Relaxed point defects in MgGeSb2 (I-42d)

Each is one defect in a periodic cell, named by the atoms that it adds and removes. Nearby atoms may have rearranged, and its site needn't be the most stable one. Unless it was free, the lattice is the bulk crystal's, which may come from another functional.

Mg in place of one Sb atom (Ge12Mg13Sb23, charge +1), relaxed in r2SCAN+rVV10:
48
Lattice="-9.6144 3.2048 -6.0446 -3.2048 9.6144 6.0446 3.2048 9.6144 -6.0446" pbc="T T T"
Mg -6.269 9.633 -9.049
Ge -3.598 12.926 -8.972
Mg -6.483 16.089 -9.013
Sb -8.038 8.009 -7.639
Sb -7.9 14.192 -7.564
Sb -4.743 11.21 -7.347
Ge -6.696 6.37 -6.097
Mg -9.527 15.955 -6.071
Ge -6.376 12.729 -5.971
Ge -0.068 12.827 -6.029
Ge -6.332 19.154 -5.99
Mg -3.169 9.422 -5.886
Sb -5.128 7.892 -4.559
Sb -4.843 14.39 -4.576
Sb -7.938 11.231 -4.474
Sb -1.469 11.183 -4.495
Sb -7.837 17.568 -4.524
Sb 1.427 7.915 -4.431
Mg -3.261 6.429 -3.077
Ge -6.257 16.033 -3.073
Ge -6.41 9.626 -3.049
Ge 0 9.605 -2.997
Mg -3.158 12.837 -2.976
Mg -9.532 12.978 -3.027
Sb -4.811 4.576 -1.652
Sb -1.536 1.865 -1.476
Sb -7.928 8.113 -1.515
Sb -1.683 8.179 -1.533
Sb -4.865 11.134 -1.5
Sb -1.495 14.572 -1.482
Sb -7.987 14.757 -1.495
Sb -4.711 17.541 -1.522
Sb -11.034 11.143 -1.439
Mg -0.336 18.983 -0.19
Mg -6.275 6.351 -0.056
Mg -0.038 6.482 -0.044
Ge -3.242 9.672 -0.008
Mg -6.538 12.819 -0.014
Ge -3.189 15.986 -0.025
Mg -9.974 13.383 0.463
Sb -4.748 14.432 1.436
Sb -1.742 4.845 1.475
Sb -4.685 8.067 1.528
Sb -1.753 11.259 1.51
Sb -8.285 11.293 1.649
Ge -3.17 6.502 3.046
Mg -6.343 9.745 3.043
Ge -3.204 12.931 2.958

Mg in place of one Sb atom (Ge12Mg13Sb23, charge +3), relaxed in r2SCAN+rVV10:
48
Lattice="-9.6144 3.2048 -6.0446 -3.2048 9.6144 6.0446 3.2048 9.6144 -6.0446" pbc="T T T"
Mg -6.272 9.512 -9.082
Ge -3.408 12.745 -8.919
Sb -8.144 8.012 -7.666
Sb -7.896 14.221 -7.627
Sb -4.862 11.2 -7.384
Ge -6.678 6.477 -6.089
Mg -9.528 15.936 -6.1
Ge -6.412 12.77 -5.968
Ge -6.324 19.128 -6.005
Mg -3.082 9.499 -5.937
Sb -5.115 8.012 -4.62
Sb -7.818 17.52 -4.555
Sb -1.411 11.235 -4.534
Sb -7.971 11.254 -4.498
Sb -4.872 14.363 -4.527
Sb 1.392 7.875 -4.378
Mg -9.627 6.443 -3.066
Mg -3.283 6.419 -3.107
Ge -6.424 9.665 -3.058
Ge -6.265 16.021 -3.05
Ge -0.012 9.586 -2.979
Mg -3.102 12.829 -2.978
Mg -9.596 12.942 -3.024
Sb -4.849 4.613 -1.577
Sb -1.762 8.213 -1.561
Sb -7.934 8.103 -1.55
Sb -4.866 11.162 -1.538
Sb -1.496 14.579 -1.464
Sb -8.085 14.76 -1.516
Sb -4.722 17.504 -1.507
Sb -1.527 1.827 -1.449
Sb -11.058 11.153 -1.375
Mg -0.073 6.54 -0.075
Mg -6.537 12.845 -0.069
Ge -3.176 3.255 0.025
Mg -6.33 6.381 0.009
Ge -3.281 9.697 -0.007
Ge -3.197 15.953 0.003
Mg -0.284 19.02 -0.029
Mg -9.864 13.404 0.491
Sb -4.774 14.405 1.445
Sb -1.717 4.914 1.502
Sb -4.68 8.067 1.536
Sb -1.754 11.247 1.481
Sb -8.198 11.222 1.614
Ge -3.23 12.861 2.939
Ge -3.17 6.529 3.093
Mg -6.314 9.686 3.09

Mg in place of one Sb atom (Ge12Mg13Sb23, charge -1), loosely relaxed in r2SCAN+rVV10:
48
Lattice="-9.6144 3.2048 -6.0446 -3.2048 9.6144 6.0446 3.2048 9.6144 -6.0446" pbc="T T T"
Mg -6.345 9.67 -9.161
Ge -3.592 13.025 -8.826
Sb -7.774 14.287 -7.755
Sb -8.022 8.065 -7.62
Sb -4.858 11.229 -7.373
Ge -6.448 19.235 -6.059
Mg -3.163 9.521 -5.962
Ge -6.518 12.749 -5.992
Ge -6.677 6.521 -5.929
Mg 2.994 9.862 -5.799
Mg -6.911 3.885 -5.47
Sb 1.417 7.963 -4.59
Sb -4.934 14.371 -4.592
Sb -7.907 17.57 -4.601
Sb -4.995 8.017 -4.477
Sb -1.423 11.167 -4.532
Sb -7.995 11.22 -4.409
Mg -8.941 5.752 -3.551
Ge -6.381 16.016 -3.094
Mg -3.234 6.439 -2.961
Ge -6.423 9.642 -2.977
Ge 0.039 9.574 -3.005
Mg -3.197 12.79 -3.049
Mg -9.636 12.919 -2.888
Sb -8.104 8.08 -1.657
Sb -1.561 1.774 -1.642
Sb -1.566 14.568 -1.593
Sb -4.79 17.544 -1.608
Sb -4.78 4.581 -1.489
Sb -1.61 8.188 -1.434
Sb -4.873 11.156 -1.435
Sb -8.059 14.752 -1.403
Sb -11.314 11.288 -1.258
Mg 0.081 12.761 -0.207
Mg -6.412 6.423 -0.092
Ge -3.235 16.007 -0.104
Ge -3.125 3.174 0.015
Ge -3.231 9.675 0.031
Mg -0.088 6.355 0.104
Mg -6.547 12.857 0.082
Sb -4.612 7.937 1.474
Sb -1.674 11.279 1.479
Sb -4.719 14.464 1.484
Sb -1.51 4.504 1.678
Sb -8.398 11.339 1.662
Mg -6.345 9.647 2.901
Ge -3.013 6.402 3.038
Ge -3.15 12.927 2.961

Mg in place of one Sb atom (Ge12Mg13Sb23, charge -3), loosely relaxed in r2SCAN+rVV10:
48
Lattice="-9.6144 3.2048 -6.0446 -3.2048 9.6144 6.0446 3.2048 9.6144 -6.0446" pbc="T T T"
Mg -6.126 13.269 -11.149
Ge -3.695 12.804 -9.134
Mg -6.392 9.321 -9.031
Sb -7.746 14.242 -7.879
Sb -4.83 11.06 -7.468
Sb -8.182 7.928 -7.396
Mg -9.414 16.014 -6.291
Ge 0.02 12.66 -6.172
Ge -6.422 12.691 -6.127
Mg -3.308 9.203 -5.994
Ge -6.396 19.314 -5.935
Ge -7.484 6.279 -5.393
Sb -4.722 14.309 -4.844
Sb -1.467 10.976 -4.667
Sb -5.358 7.82 -4.533
Sb 1.595 7.899 -4.55
Sb -7.727 17.479 -4.54
Sb -8.018 11.313 -4.446
Mg -9.407 6.65 -3.447
Mg -3.064 12.765 -3.177
Ge -6.156 15.772 -3.165
Ge 0.046 9.482 -3.087
Mg -3.367 6.442 -3.033
Ge -6.451 9.696 -3.014
Mg -9.578 13.059 -2.839
Sb -4.843 4.394 -1.732
Sb -4.852 11.265 -1.556
Sb -1.506 14.578 -1.641
Sb -4.713 17.404 -1.599
Sb -8.066 8.231 -1.51
Sb -1.714 8.217 -1.507
Sb -8.091 15.095 -1.431
Sb -1.298 1.529 -1.327
Sb -11.251 11.489 -1.019
Mg -6.242 6.407 -0.303
Mg -6.524 13.02 -0.11
Ge -3.256 9.788 -0.012
Ge -3.132 15.93 -0.041
Mg -0.226 6.442 0.105
Mg -9.572 13.447 0.324
Sb -4.725 8.071 1.393
Sb -2.004 4.796 1.546
Sb -1.649 11.353 1.459
Sb -4.725 14.452 1.536
Sb -8.172 11.293 1.71
Ge -3.103 6.677 3.068
Mg -6.257 9.65 3.118
Ge -3.219 12.839 3.066

Mg in place of one Sb atom (Ge12Mg13Sb23, charge +2, atomic moments summing to 0.5 μB), relaxed in r2SCAN+rVV10:
48
Lattice="-9.6144 3.2048 -6.0446 -3.2048 9.6144 6.0446 3.2048 9.6144 -6.0446" pbc="T T T"
Mg -6.273 9.588 -9.055
Ge -3.53 12.871 -8.97
Mg -6.487 16.09 -9.03
Sb -8.083 7.999 -7.65
Sb -7.912 14.206 -7.577
Sb -4.787 11.213 -7.363
Ge -6.67 6.408 -6.105
Mg -9.536 15.953 -6.07
Ge -6.391 12.745 -5.974
Ge -0.035 12.84 -6.035
Ge -6.327 19.155 -5.997
Mg -3.134 9.448 -5.905
Sb -5.13 7.934 -4.577
Sb -4.859 14.378 -4.557
Sb -7.947 11.239 -4.482
Sb -1.453 11.208 -4.513
Sb -7.831 17.561 -4.537
Sb 1.415 7.902 -4.41
Mg -3.256 6.425 -3.083
Ge -6.26 16.038 -3.073
Ge -6.417 9.639 -3.045
Ge -0.005 9.599 -2.993
Mg -3.137 12.838 -2.975
Mg -9.544 12.974 -3.031
Sb -4.836 4.599 -1.621
Sb -1.54 1.843 -1.467
Sb -7.934 8.106 -1.521
Sb -1.704 8.189 -1.54
Sb -4.857 11.139 -1.515
Sb -1.492 14.577 -1.475
Sb -8.002 14.751 -1.497
Sb -4.717 17.524 -1.514
Sb -11.037 11.148 -1.428
Mg -0.311 18.993 -0.135
Mg -6.297 6.364 -0.023
Mg -0.043 6.497 -0.049
Ge -3.252 9.677 -0.008
Mg -6.525 12.816 -0.026
Ge -3.188 15.973 -0.015
Mg -9.925 13.376 0.448
Sb -4.755 14.422 1.44
Sb -1.743 4.871 1.478
Sb -4.684 8.07 1.532
Sb -1.757 11.252 1.504
Sb -8.253 11.269 1.641
Ge -3.222 12.897 2.952
Ge -3.173 6.515 3.06
Mg -6.339 9.719 3.057

Mg in place of one Sb atom (Ge12Mg13Sb23, charge -2, atomic moments summing to 0.4 μB), loosely relaxed in r2SCAN+rVV10:
48
Lattice="-9.6144 3.2048 -6.0446 -3.2048 9.6144 6.0446 3.2048 9.6144 -6.0446" pbc="T T T"
Mg -6.167 13.164 -11.416
Ge -3.675 12.826 -9.152
Mg -6.339 9.318 -8.957
Sb -7.787 14.253 -7.758
Sb -4.78 11.1 -7.452
Sb -8.186 7.908 -7.406
Mg -9.428 15.993 -6.157
Ge -6.385 12.693 -6.093
Ge -0.067 12.763 -6.092
Mg -3.3 9.214 -5.978
Ge -7.617 6.239 -5.385
Sb -4.694 14.294 -4.782
Sb -5.393 7.739 -4.634
Sb -1.467 10.993 -4.613
Sb 1.625 7.902 -4.459
Sb -7.969 11.278 -4.472
Sb -7.691 17.507 -4.511
Mg -9.446 6.519 -3.36
Ge -6.111 15.812 -3.152
Mg -3.364 6.463 -3.101
Ge -6.425 9.625 -3.06
Mg -3.073 12.738 -3.093
Ge 0.065 9.512 -3.04
Mg -9.519 13.032 -2.916
Sb -4.857 4.475 -1.746
Sb -4.688 17.437 -1.575
Sb -8.046 8.188 -1.543
Sb -1.732 8.214 -1.538
Sb -4.872 11.196 -1.544
Sb -1.499 14.555 -1.549
Sb -8.073 15.082 -1.514
Sb -1.419 1.675 -1.319
Sb -11.184 11.364 -1.201
Mg -6.253 6.418 -0.24
Mg -6.516 13.031 -0.184
Mg -0.192 6.483 0.045
Ge -3.25 9.765 0.002
Ge -3.103 15.984 -0.006
Ge -9.562 9.662 0.068
Mg -9.576 13.487 0.259
Sb -4.724 8.092 1.464
Sb -1.699 11.332 1.51
Sb -4.731 14.475 1.481
Sb -1.915 4.841 1.56
Sb -8.172 11.331 1.632
Ge -3.262 12.884 3.049
Ge -3.175 6.614 3.086
Mg -6.304 9.725 3.11

Mg in place of one Sb atom (Ge12Mg13Sb23, charge -4, atomic moments summing to 0.4 μB), loosely relaxed in r2SCAN+rVV10:
48
Lattice="-9.6144 3.2048 -6.0446 -3.2048 9.6144 6.0446 3.2048 9.6144 -6.0446" pbc="T T T"
Mg -6.119 13.312 -11.037
Ge -3.664 12.787 -9.124
Mg -6.376 9.281 -9.042
Sb -7.744 14.229 -7.884
Sb -4.833 11.042 -7.468
Sb -8.212 7.917 -7.433
Mg -9.405 16.018 -6.306
Ge -6.435 12.67 -6.12
Mg -3.301 9.188 -6.009
Ge -7.489 6.299 -5.411
Sb -4.716 14.294 -4.858
Sb -1.466 10.959 -4.663
Sb -5.373 7.841 -4.563
Sb -7.697 17.478 -4.576
Sb 1.615 7.894 -4.542
Sb -8.054 11.323 -4.422
Mg -9.409 6.657 -3.446
Mg -3.063 12.753 -3.173
Ge -6.161 15.765 -3.188
Mg -3.399 6.441 -3.076
Ge 0.042 9.458 -3.084
Ge -6.468 9.691 -3.009
Mg -9.607 13.104 -2.836
Sb -4.859 4.421 -1.716
Sb -1.5 14.589 -1.651
Sb -4.707 17.413 -1.641
Sb -8.072 8.212 -1.498
Sb -1.729 8.183 -1.516
Sb -4.849 11.255 -1.547
Sb -8.076 15.092 -1.424
Sb -1.271 1.446 -1.232
Sb -11.297 11.59 -1.002
Mg -6.247 6.421 -0.302
Ge -3.175 3.023 -0.146
Mg -6.511 13.035 -0.09
Ge -3.13 15.951 -0.052
Ge -3.242 9.773 -0.016
Mg -0.225 6.426 0.108
Ge -9.607 9.748 0.073
Mg -9.571 13.471 0.343
Sb -4.719 8.07 1.406
Sb -1.646 11.372 1.425
Sb -2.015 4.786 1.544
Sb -4.706 14.475 1.542
Sb -8.13 11.296 1.699
Ge -3.08 6.693 3.074
Mg -6.236 9.665 3.125
Ge -3.268 12.778 3.075

Sb in place of one Ge atom (Ge23Mg24Sb49, charge +1), relaxed in r2SCAN+rVV10:
96
Lattice="-9.6144 -9.6144 -6.0446 9.6144 -9.6144 -6.0446 6.4096 -6.4096 12.0893" pbc="T T T"
Sb 1.746 -17.626 -10.618
Mg 0.046 -15.989 -9.126
Sb 1.686 -20.794 -7.707
Sb -4.812 -14.289 -7.563
Sb 1.603 -14.282 -7.552
Mg 3.232 -16.001 -6.06
Ge -6.411 -12.816 -6.06
Ge 6.403 -12.829 -6.06
Ge 0.003 -12.815 -6.043
Mg 3.196 -9.637 -6.043
Sb -4.913 -11.237 -4.56
Sb 7.87 -11.211 -4.573
Sb 4.946 -20.829 -4.532
Sb -1.464 -14.422 -4.541
Sb 4.945 -14.414 -4.525
Sb 1.466 -11.223 -4.524
Sb -1.474 -8.021 -4.53
Sb 4.915 -8.003 -4.548
Sb 1.562 -17.539 -4.394
Mg 9.552 -12.87 -3.09
Ge -6.361 -9.59 -3.086
Ge 6.357 -9.648 -3.075
Mg 3.242 -19.281 -2.95
Ge -0.025 -15.974 -2.964
Ge 6.41 -16.028 -3.025
Mg -3.198 -12.824 -3.014
Mg 3.203 -12.817 -3.018
Ge -0.002 -9.616 -3.022
Mg -3.208 -6.417 -3.025
Mg 3.193 -6.41 -3.015
Sb 7.919 -8.062 -1.649
Sb 4.809 -23.901 -1.521
Sb -1.601 -17.479 -1.476
Sb 4.81 -17.475 -1.496
Sb 8.011 -14.573 -1.505
Sb 1.619 -14.54 -1.481
Sb -1.6 -11.082 -1.512
Sb 4.802 -11.08 -1.495
Sb -4.806 -8.164 -1.503
Sb 1.6 -8.157 -1.516
Sb -1.601 -4.677 -1.518
Mg 6.416 -19.23 0.001
Ge -3.211 -16.009 0.017
Ge 3.204 -16.024 0.025
Ge 9.615 -16.035 0.003
Mg 6.386 -12.85 -0.014
Mg -6.39 -12.835 0.021
Mg -0.004 -12.805 0.018
Ge -3.194 -9.617 0.007
Ge 3.196 -9.609 0.007
Sb 9.617 -9.617 0.004
Mg 0 -6.417 -0.007
Mg 6.387 -6.386 0.023
Sb 4.658 -20.822 1.507
Sb 1.736 -17.631 1.519
Sb 8.144 -17.631 1.513
Sb -1.733 -14.418 1.519
Sb 4.672 -14.424 1.528
Sb 11.078 -14.423 1.506
Sb 1.738 -11.21 1.518
Sb -1.733 -8.011 1.512
Sb 4.664 -8.005 1.511
Sb 1.748 -4.812 1.493
Sb 8.047 -11.304 1.651
Ge 3.202 -19.225 3.03
Ge 9.615 -19.233 3.016
Mg 0 -16.026 3.025
Mg 6.406 -16.035 3.023
Mg 12.817 -16.029 3.025
Ge -3.202 -12.818 3.023
Ge 3.203 -12.814 3.021
Mg -0.001 -9.613 3.025
Ge 3.198 -6.404 3.026
Ge 9.633 -12.869 3.08
Mg 6.362 -9.562 3.088
Sb 4.812 -17.772 4.531
Sb 11.212 -17.773 4.525
Sb 1.608 -14.285 4.523
Sb -1.602 -11.355 4.53
Sb 4.802 -11.372 4.547
Sb 1.603 -7.877 4.532
Sb 4.81 -4.946 4.529
Sb 7.988 -14.306 4.558
Sb 11.207 -11.367 4.571
Mg -3.197 -16.026 6.023
Mg 3.217 -16.022 6.029
Ge 0.018 -12.809 6.03
Mg 3.207 -9.609 6.047
Ge 6.405 -12.821 6.066
Ge 12.83 -12.835 6.051
Mg 9.61 -9.613 6.069
Sb 1.475 -11.216 7.554
Sb 7.875 -11.218 7.562
Sb 4.94 -8.01 7.556
Ge 6.405 -9.615 9.063
Sb 8.01 -8.156 10.564

Ge in place of one Mg atom (Ge25Mg23Sb48, charge +2), relaxed in r2SCAN+rVV10:
96
Lattice="-9.6144 -9.6144 -6.0446 9.6144 -9.6144 -6.0446 6.4096 -6.4096 12.0893" pbc="T T T"
Sb 1.628 -17.663 -10.573
Mg -0.071 -15.995 -9.001
Sb -4.893 -14.212 -7.55
Sb 1.586 -20.71 -7.483
Sb 1.605 -14.308 -7.515
Ge 6.45 -12.787 -6.108
Ge 0 -19.225 -5.977
Mg 3.238 -15.993 -5.983
Ge -0.026 -12.848 -6.019
Mg 3.178 -9.659 -5.987
Mg -3.186 -9.612 -6.018
Ge 9.612 -9.623 -6.036
Sb 4.919 -20.885 -4.472
Sb 1.486 -17.622 -4.493
Sb -1.486 -14.446 -4.516
Sb 5.03 -14.355 -4.51
Sb 1.434 -11.255 -4.498
Sb -4.949 -11.201 -4.506
Sb 7.974 -11.194 -4.536
Sb -1.456 -8.011 -4.503
Sb 4.936 -8.037 -4.502
Mg 3.21 -19.237 -2.984
Ge 0 -16.028 -3
Ge 6.429 -16.036 -3.013
Mg 9.675 -12.861 -2.954
Mg -3.21 -12.837 -3.003
Mg 3.217 -12.828 -3.012
Ge -6.46 -9.663 -2.994
Ge -0.008 -9.626 -2.992
Ge 6.458 -9.569 -2.999
Mg -3.217 -6.452 -2.99
Mg 3.188 -6.411 -2.997
Sb 4.83 -24.005 -1.494
Sb -1.578 -17.525 -1.507
Sb 4.811 -17.484 -1.502
Sb 1.616 -14.563 -1.509
Sb 7.999 -14.564 -1.488
Sb -1.617 -11.093 -1.496
Sb 4.862 -11.105 -1.533
Sb -4.856 -8.164 -1.487
Sb 1.62 -8.178 -1.504
Sb -1.582 -4.683 -1.524
Sb 8.007 -8.132 -1.435
Mg 6.408 -19.225 0.004
Ge 3.204 -16.025 0.017
Ge 9.618 -16.033 0.017
Mg 0.019 -12.819 -0.01
Mg 6.42 -12.827 0.038
Ge -3.248 -9.667 0.02
Ge 3.248 -9.632 -0.011
Mg 0.002 -6.447 -0.005
Mg 6.344 -6.367 0.011
Ge 3.151 -3.173 0.092
Sb 4.668 -20.812 1.54
Sb 1.731 -17.647 1.506
Sb 8.131 -17.619 1.527
Sb -1.739 -14.458 1.463
Sb 4.675 -14.438 1.534
Sb 11.069 -14.425 1.538
Sb 1.767 -11.228 1.494
Sb -1.766 -8.039 1.492
Sb 4.682 -8.026 1.517
Sb 1.714 -4.849 1.536
Sb 8.151 -11.228 1.564
Ge 9.571 -19.252 3.031
Mg 12.778 -16.107 2.991
Mg 0.035 -15.969 2.984
Ge -3.156 -12.879 3.032
Ge 3.226 -12.809 3.028
Mg 0.006 -9.629 2.988
Ge 3.201 -6.452 3.042
Ge 3.187 -19.206 3.055
Mg 6.413 -16.016 3.068
Ge 9.605 -12.851 3.071
Mg 6.398 -9.625 3.05
Sb 11.176 -17.773 4.532
Sb 1.635 -14.304 4.53
Sb -1.613 -11.362 4.523
Sb 11.293 -11.445 4.535
Sb 1.581 -7.907 4.55
Sb 4.793 -4.966 4.527
Sb 4.809 -17.768 4.557
Sb 8.013 -14.29 4.607
Sb 4.799 -11.351 4.564
Ge -0.045 -12.882 5.988
Mg 9.659 -9.663 6.026
Ge 6.399 -6.449 6.013
Ge 12.856 -12.87 6.129
Ge 6.404 -12.797 6.089
Mg 3.12 -9.709 6.072
Mg 3.212 -3.243 6.074
Sb 4.9 -8.039 7.503
Sb 1.372 -11.328 7.606
Sb 7.892 -11.184 7.589
Ge 6.364 -9.574 9.065
Sb 7.981 -8.06 10.594

Sb in place of one Mg atom (Ge24Mg23Sb49, charge +3), relaxed in r2SCAN+rVV10:
96
Lattice="-9.6144 -9.6144 -6.0446 9.6144 -9.6144 -6.0446 6.4096 -6.4096 12.0893" pbc="T T T"
Sb 1.747 -17.55 -10.495
Mg -0.104 -15.962 -8.981
Sb -4.867 -14.222 -7.57
Sb 1.583 -20.7 -7.492
Sb 1.604 -14.297 -7.515
Ge 6.398 -12.832 -6.147
Ge -0.002 -19.22 -5.983
Mg 3.225 -15.997 -5.99
Ge -0.02 -12.828 -6.025
Mg -3.172 -9.599 -6.027
Mg 3.167 -9.632 -6.025
Sb 9.608 -9.625 -6.041
Sb 4.921 -20.856 -4.504
Sb 1.48 -17.619 -4.501
Sb -1.477 -14.43 -4.527
Sb 5.005 -14.361 -4.501
Sb 7.851 -11.304 -4.458
Sb -4.925 -11.192 -4.514
Sb 1.443 -11.23 -4.52
Sb -1.449 -8.002 -4.516
Sb 4.917 -8.034 -4.514
Mg 3.216 -19.221 -2.999
Ge 0.002 -16.015 -3.014
Ge 6.425 -16.036 -3.023
Mg -3.198 -12.836 -3.002
Mg 3.195 -12.808 -3.025
Ge -6.418 -9.674 -2.97
Ge 0.001 -9.614 -3.009
Ge 6.408 -9.559 -2.976
Mg -3.213 -6.457 -3.008
Mg 3.18 -6.406 -2.996
Mg 9.703 -12.89 -2.939
Sb 4.72 -23.886 -1.585
Sb -1.577 -17.508 -1.525
Sb 4.804 -17.472 -1.513
Sb 1.61 -14.553 -1.519
Sb 7.989 -14.563 -1.497
Sb -1.606 -11.082 -1.514
Sb 4.828 -11.104 -1.515
Sb -4.837 -8.152 -1.478
Sb 1.617 -8.171 -1.51
Sb -1.578 -4.696 -1.531
Sb 8.005 -8.142 -1.449
Mg 0.038 -19.255 -0.033
Mg 6.4 -19.202 -0.008
Ge 3.202 -16.009 0.002
Ge 9.614 -16.025 0.005
Mg 0.018 -12.807 -0.022
Mg 6.417 -12.822 0.027
Ge -3.224 -9.654 0.008
Ge 3.231 -9.616 -0.001
Mg 0.007 -6.45 -0.009
Mg 6.362 -6.368 0.014
Ge 3.204 -3.216 0.117
Sb 4.669 -20.785 1.532
Sb 1.735 -17.64 1.486
Sb 8.126 -17.609 1.512
Sb -1.743 -14.448 1.454
Sb 4.673 -14.429 1.52
Sb 11.064 -14.41 1.52
Sb 1.755 -11.219 1.49
Sb 8.145 -11.22 1.547
Sb -1.759 -8.027 1.489
Sb 4.686 -8.019 1.511
Sb 1.725 -4.866 1.534
Mg 12.752 -16.128 2.948
Ge 3.193 -19.183 3.05
Ge 9.555 -19.242 3.017
Mg 6.403 -16.01 3.046
Mg 0.064 -15.934 2.95
Ge -3.147 -12.834 2.991
Ge 3.23 -12.794 3.009
Mg 0.012 -9.613 2.984
Mg 6.401 -9.616 3.042
Ge 3.211 -6.458 3.047
Ge 9.597 -12.837 3.052
Sb 11.161 -17.769 4.516
Sb 1.653 -14.292 4.518
Sb 11.282 -11.422 4.509
Sb -1.623 -11.337 4.516
Sb 4.794 -4.957 4.521
Sb 4.815 -17.755 4.551
Sb 8.002 -14.28 4.573
Sb 4.796 -11.338 4.551
Sb 1.585 -7.902 4.554
Ge -0.004 -12.829 5.946
Ge 6.405 -6.436 5.997
Ge 6.397 -12.797 6.061
Ge 12.813 -12.819 6.15
Mg 3.132 -9.696 6.071
Mg 3.216 -3.236 6.063
Sb 4.922 -8.026 7.497
Sb 1.381 -11.308 7.611
Sb 7.901 -11.201 7.553
Ge 6.359 -9.613 9.026
Sb 8.093 -8.175 10.507

Mg in place of one Ge atom (Ge23Mg25Sb48, charge -2), relaxed in r2SCAN+rVV10:
96
Lattice="-9.6144 -9.6144 -6.0446 9.6144 -9.6144 -6.0446 6.4096 -6.4096 12.0893" pbc="T T T"
Mg -0.01 -19.217 -12.032
Sb 1.755 -17.638 -10.529
Mg -0.103 -16.052 -9.064
Sb 1.699 -20.703 -7.612
Sb -4.819 -14.282 -7.58
Sb 1.582 -14.346 -7.555
Mg 0.003 -19.225 -6.054
Mg -3.21 -16.006 -6.076
Ge -0.024 -12.859 -6.053
Ge -6.41 -12.806 -6.082
Mg 3.216 -16.047 -5.994
Ge 6.439 -12.782 -6.023
Mg 3.163 -9.694 -6.049
Sb 4.961 -14.405 -4.554
Sb -4.864 -11.211 -4.648
Sb 4.864 -8.017 -4.624
Sb 4.887 -20.814 -4.526
Sb 1.481 -17.533 -4.49
Sb -1.482 -14.428 -4.506
Sb 1.439 -11.276 -4.521
Sb 7.866 -11.189 -4.466
Sb -1.485 -8.018 -4.52
Ge -6.339 -9.691 -3.074
Mg 3.196 -6.412 -3.051
Mg 3.19 -19.119 -3.02
Ge 0.075 -15.955 -2.991
Ge 6.423 -15.985 -3.009
Mg -3.231 -12.815 -3.032
Mg 3.21 -12.842 -3.001
Mg 9.716 -12.798 -3.026
Ge -0.011 -9.639 -3.023
Ge 6.35 -9.518 -3.048
Mg -3.217 -6.401 -3.008
Sb -1.583 -17.473 -1.575
Sb 4.798 -23.911 -1.495
Sb 4.844 -17.457 -1.468
Sb 8.033 -14.505 -1.522
Sb -1.624 -11.084 -1.498
Sb 4.804 -11.062 -1.544
Sb -4.819 -8.156 -1.533
Sb 1.59 -8.15 -1.533
Sb 7.91 -8.115 -1.536
Sb -1.601 -4.647 -1.52
Sb 1.59 -14.483 -1.421
Mg 6.433 -19.229 -0.005
Ge 3.183 -16.018 0.022
Ge 9.615 -16.003 -0.004
Mg 6.383 -12.806 0.022
Mg 12.782 -12.821 -0.037
Ge -3.232 -9.61 0.007
Ge 3.219 -9.594 -0.013
Mg -0.023 -6.429 -0.032
Mg -0.02 -12.769 0.07
Sb 4.651 -20.828 1.44
Sb 1.743 -4.836 1.443
Sb 1.703 -17.646 1.489
Sb 8.158 -17.625 1.505
Sb -1.773 -14.417 1.507
Sb 4.644 -14.413 1.514
Sb 11.065 -14.417 1.532
Sb 8.115 -11.31 1.522
Sb 1.744 -11.16 1.528
Sb -1.758 -8.005 1.514
Sb 4.71 -8.026 1.517
Ge 9.584 -19.261 3.034
Ge 3.197 -19.243 2.984
Mg -0.016 -16.021 2.999
Mg 6.404 -16.017 2.989
Mg 12.804 -16.024 3.025
Ge 9.516 -12.875 3.039
Ge -3.248 -12.811 3.017
Ge 3.201 -12.782 3.03
Mg 6.437 -9.707 3.005
Mg -0.02 -9.594 3.033
Ge 3.214 -6.412 2.993
Sb 11.196 -11.371 4.44
Sb 4.833 -17.795 4.473
Sb 11.212 -17.791 4.519
Sb 1.594 -14.278 4.504
Sb -1.606 -11.373 4.517
Sb 1.596 -7.854 4.519
Sb 4.792 -4.946 4.537
Sb 7.977 -14.35 4.589
Sb 4.776 -11.333 4.584
Mg 3.264 -16.009 5.948
Ge -0.02 -12.847 6.048
Ge 12.766 -12.811 6.002
Mg 9.614 -9.628 5.966
Ge 6.422 -6.425 6.005
Ge 6.391 -12.831 6.058
Mg 3.168 -9.589 6.067
Sb 1.447 -11.228 7.547
Sb 7.88 -11.204 7.53
Sb 4.941 -7.993 7.544
Ge 6.415 -9.597 9.052
Sb 7.988 -8.115 10.58
